Relaxed surfaces of Sc2NiGe6 (C2/m)

Miller indices refer to the conventional cell with roughly a = 7.8 Å, b = 7.8 Å, c = 10.6 Å, beta = 100.5°. A slab's termination, or an adsorbate's site, needn't be the most stable one. Unless it was free, the lattice is the bulk crystal's, which may come from another functional.

A (001) slab (24 Ge, 4 Ni and 8 Sc atoms), relaxed in r2SCAN+rVV10:
36
Lattice="5.4919 0 0 -0.0301 5.4918 0 0 0 32.9923" pbc="T T F"
Ge 3.327 3.345 7.173
Ge 0.754 0.758 7.356
Ge 3.21 0.9 7.828
Ge 0.882 3.214 7.828
Ni 4.753 4.779 8.411
Sc 4.771 2.067 9.888
Sc 2.04 4.782 9.888
Ge 2.045 2.056 10.044
Ge 4.747 4.774 10.734
Ge 0.797 0.801 11.953
Ge 3.346 3.365 12.254
Sc 3.48 0.648 13.022
Sc 0.629 3.483 13.022
Ni 0.702 0.705 14.224
Ge 4.699 2.184 15.246
Ge 2.158 4.711 15.246
Ge 4.682 4.707 15.246
Ge 2.173 2.185 15.254
Ge 1.936 1.946 17.739
Ge 4.902 1.947 17.746
Ge 1.921 4.913 17.746
Ge 4.889 4.916 17.746
Ni 3.407 3.426 18.769
Sc 3.48 0.648 19.97
Sc 0.629 3.484 19.97
Ge 0.762 0.767 20.739
Ge 3.312 3.33 21.039
Ge 4.823 4.85 22.259
Ge 2.064 2.075 22.948
Sc 4.83 2.065 23.105
Sc 2.038 4.841 23.105
Ni 4.818 4.844 24.581
Ge 3.226 0.917 25.164
Ge 0.899 3.231 25.164
Ge 3.355 3.374 25.636
Ge 0.782 0.786 25.819

A (11-1) slab (36 Ge, 6 Ni and 12 Sc atoms), relaxed in r2SCAN+rVV10 with the first 18 atoms held:
54
Lattice="5.4919 0 0 -1.3832 11.0889 0 0 0 28.5724" pbc="T T F"
Ge -0.596 7.772 12.548
Ge 1.933 7.762 12.546
Ge 0.702 11.002 12.657
Sc 0.66 2.815 12.95
Sc 3.419 10.32 12.873
Ge 3.377 2.133 13.165
Ge 2.145 5.373 13.276
Ge 4.674 5.363 13.274
Ge -0.615 8.706 14.898
Ge 1.915 8.707 14.893
Ge 4.736 1.189 15.017
Ni 0.66 4.977 15.031
Sc 2.016 0.263 15.444
Sc 3.415 3.829 15.475
Ge 0.696 2.903 15.902
Ni 3.388 10.204 15.888
Ge 2.133 6.474 16.026
Ge 4.663 6.475 16.021
Ge -0.658 5.76 7.379
Ge 1.986 5.777 7.384
Ge 0.605 9.146 7.523
Ge 3.453 0.016 7.924
Sc 3.399 8.31 7.922
Sc 0.708 0.769 8.028
Ge 2.09 3.283 8.027
Ge 4.762 3.271 8.026
Ge -0.584 6.686 9.759
Ge 1.922 6.673 9.774
Ni 0.672 2.953 9.98
Ge 3.33 10.292 9.964
Sc 3.432 1.862 10.302
Sc 0.659 9.32 10.356
Ge 0.72 0.886 10.837
Ni 3.409 8.189 10.797
Ge 2.163 4.442 10.886
Ge 4.676 4.45 10.877
Ge 2.084 1.98 17.697
Ge -0.627 9.835 17.694
Ge 1.906 9.81 17.689
Sc 4.773 1.284 18.012
Sc 0.628 4.871 18.016
Ge 3.369 4.169 18.247
Ge -0.829 7.434 18.4
Ge 2.119 7.42 18.368
Ni 0.644 6.91 20.129
Ge -0.642 10.656 20.129
Ge 1.842 10.73 20.088
Sc 1.916 2.311 20.384
Ge 4.61 3.403 20.424
Ni 4.756 1.215 20.494
Sc 3.446 5.927 20.453
Ge 2.192 8.439 20.945
Ge 0.962 4.812 20.957
Ge -0.778 8.426 21.234

A (111) slab (36 Ge, 6 Ni and 12 Sc atoms), relaxed in r2SCAN+rVV10:
54
Lattice="5.4919 0 0 -1.3231 12.3634 0 0 0 27.4136" pbc="T T F"
Ge 2.04 10.612 7.423
Ge -0.331 11.094 7.461
Ge 0.442 3.039 7.699
Sc 4.723 0.674 7.874
Ge 2.047 1.193 8.016
Ge 2.128 6.665 8.187
Sc 3.409 3.971 8.468
Ge 4.668 6.595 8.521
Ni 0.732 4.911 8.957
Ni 3.525 10.392 9.181
Ge 2.027 8.688 9.682
Ge -0.494 8.737 9.789
Sc 0.737 11.412 10.077
Ge 3.352 1.844 10.282
Ge 3.433 12.196 10.543
Sc 0.665 2.47 10.66
Ge 4.736 5.042 10.804
Ge 2.191 5.102 10.768
Ge -0.539 7.285 11.911
Ge 1.996 7.315 11.914
Sc 3.482 9.845 12.177
Ge 0.722 0.123 12.45
Ge 0.759 10.426 12.669
Sc 3.428 1.026 12.985
Ge 2.155 3.675 12.953
Ge 4.691 3.657 12.966
Ni 0.672 2.006 13.676
Ni 3.467 7.314 13.737
Ge -0.552 5.662 14.447
Sc 0.711 8.293 14.428
Ge 1.984 5.645 14.46
Ge 2.057 11.257 14.744
Ge 3.417 9.196 14.963
Sc -0.666 11.838 15.237
Ge 2.143 2.004 15.5
Ge 4.678 2.034 15.503
Ge 1.948 4.218 16.645
Ge 4.895 4.277 16.609
Sc 3.474 6.849 16.753
Ge -0.618 9.487 16.871
Ge 0.787 7.475 17.131
Sc 2.079 10.271 17.336
Ge 4.633 0.582 17.624
Ge 2.112 0.632 17.732
Ni -0.709 11.291 18.233
Ni 3.406 4.409 18.456
Ge 4.963 2.725 18.892
Sc 0.729 5.349 18.945
Ge 2.011 2.655 19.226
Ge 2.092 8.127 19.397
Sc -0.584 8.646 19.539
Ge 3.697 6.28 19.715
Ge 3.147 10.588 19.952
Ge 0.775 11.071 19.991
